Relaxed structures: P4/mmm MnGa(101) on P63/mmc Ti2GaC(0001)

2 cells of MnGa(101) on 6 of Ti2GaC(0001), with [010] along [1-100]; the film is strained by +0.5% and −4.0% in the plane and +1.9% along its normal. The learned potential PET-MAD placed the film on the substrate, for up to three pairs of terminations. DFT then relaxed up to 6 Å on each side of the interface, with the rest of the substrate held and the rest of the film rigid, and the same atoms of each slab alone.

The interface (12 C, 36 Ga, 24 Mn and 24 Ti atoms), relaxed in r2SCAN+rVV10:
96
Lattice="0 5.3077 0 -9.1931 0 0 0 0 38.4" pbc="T T F"
Ga -9.192 1.769 6.841
Ga -6.127 1.769 6.841
Ga -3.063 1.769 6.841
Ga -7.66 4.423 6.841
Ga -4.595 4.423 6.841
Ga -1.531 4.423 6.841
Ti -7.663 0.885 8.966
Ti -4.598 0.885 8.966
Ti -1.534 0.885 8.966
Ti -6.131 3.539 8.966
Ti -3.066 3.539 8.966
Ti -0.002 3.539 8.966
C -7.663 2.653 10.123
C -4.599 2.653 10.123
C -1.534 2.653 10.123
C -6.131 5.307 10.123
C -3.067 5.307 10.123
C -0.002 5.307 10.123
Ti -6.131 1.769 11.263
Ti -3.067 1.769 11.263
Ti -0.002 1.769 11.263
Ti -7.663 4.423 11.263
Ti -4.599 4.423 11.263
Ti -1.535 4.423 11.263
Ga -7.661 0.885 13.422
Ga -4.597 0.885 13.422
Ga -1.532 0.885 13.422
Ga -6.129 3.538 13.422
Ga -3.064 3.538 13.422
Ga 0 3.538 13.422
Ti -9.191 1.768 15.596
Ti -6.141 1.765 15.597
Ti -3.069 1.761 15.606
Ti -7.665 4.415 15.606
Ti -4.595 4.421 15.596
Ti -1.544 4.418 15.597
C -4.596 2.648 16.735
C -1.543 2.652 16.739
C -6.139 5.306 16.739
C 0 5.302 16.735
C -7.668 2.648 16.751
C -3.071 5.302 16.751
Ti -7.672 0.884 17.92
Ti -4.628 0.877 17.89
Ti -1.508 0.877 17.874
Ti -6.105 3.531 17.874
Ti -3.076 3.538 17.92
Ti -0.031 3.531 17.89
Ga -3.037 0.907 20.185
Ga -7.633 3.561 20.185
Mn -5.37 2.223 20.268
Mn -0.757 2.2 20.265
Mn -5.354 4.854 20.265
Mn -0.773 4.876 20.268
Ga -7.634 0.898 20.53
Ga -3.038 3.552 20.53
Ga -4.705 0.896 22.537
Ga -0.108 3.55 22.537
Ga -0.117 0.895 22.584
Mn -7.003 2.237 22.623
Mn -2.403 2.212 22.619
Ga -4.714 3.549 22.584
Mn -7 4.866 22.619
Mn -2.406 4.891 22.623
Ga -6.405 0.896 24.82
Ga -1.81 0.897 24.829
Mn -8.71 2.225 24.81
Mn -4.112 2.22 24.809
Ga -1.809 3.55 24.82
Ga -6.407 3.551 24.829
Mn -8.709 4.874 24.809
Mn -4.113 4.879 24.81
Ga -8.092 0.896 27.041
Ga -3.496 0.896 27.041
Mn -5.794 2.223 27.041
Mn -1.198 2.223 27.041
Ga -8.092 3.55 27.041
Ga -3.496 3.55 27.041
Mn -5.794 4.877 27.041
Mn -1.198 4.877 27.041
Ga -5.178 0.896 29.286
Ga -0.581 0.896 29.286
Mn -7.476 2.223 29.286
Mn -2.879 2.223 29.286
Ga -5.178 3.55 29.286
Ga -0.581 3.55 29.286
Mn -7.476 4.877 29.286
Mn -2.879 4.877 29.286
Ga -6.859 0.896 31.532
Ga -2.263 0.896 31.532
Mn -9.158 2.223 31.532
Mn -4.561 2.223 31.532
Ga -6.859 3.55 31.532
Ga -2.263 3.55 31.532
Mn -9.158 4.877 31.532
Mn -4.561 4.877 31.532

The strained slab of P4/mmm MnGa(101) alone (24 Ga and 24 Mn atoms), relaxed in r2SCAN+rVV10:
48
Lattice="0 5.3077 0 -9.1931 0 0 0 0 25.6" pbc="T T F"
Ga -7.655 0.888 7.067
Ga -3.058 0.888 7.067
Ga -7.655 3.542 7.067
Ga -3.058 3.542 7.067
Mn -5.355 2.215 7.233
Mn -0.759 2.215 7.233
Mn -5.355 4.869 7.233
Mn -0.759 4.869 7.233
Ga -4.677 0.888 9.456
Ga -0.08 0.888 9.456
Mn -6.998 2.216 9.49
Mn -2.402 2.216 9.49
Ga -4.677 3.542 9.456
Ga -0.081 3.542 9.456
Mn -6.998 4.869 9.49
Mn -2.402 4.869 9.49
Ga -6.399 0.888 11.7
Ga -1.803 0.888 11.7
Mn -8.701 2.216 11.696
Mn -4.104 2.216 11.696
Ga -6.399 3.542 11.7
Ga -1.803 3.542 11.7
Mn -8.701 4.869 11.696
Mn -4.104 4.869 11.696
Ga -8.088 0.888 13.923
Ga -3.491 0.888 13.923
Mn -5.79 2.215 13.923
Mn -1.193 2.215 13.923
Ga -8.088 3.542 13.923
Ga -3.491 3.542 13.923
Mn -5.79 4.869 13.923
Mn -1.193 4.869 13.923
Ga -5.173 0.888 16.168
Ga -0.576 0.888 16.168
Mn -7.471 2.215 16.168
Mn -2.875 2.215 16.168
Ga -5.173 3.542 16.168
Ga -0.576 3.542 16.168
Mn -7.471 4.869 16.168
Mn -2.875 4.869 16.168
Ga -6.855 0.888 18.414
Ga -2.258 0.888 18.414
Mn -9.153 2.215 18.414
Mn -4.556 2.215 18.414
Ga -6.855 3.542 18.414
Ga -2.258 3.542 18.414
Mn -9.153 4.869 18.414
Mn -4.556 4.869 18.414
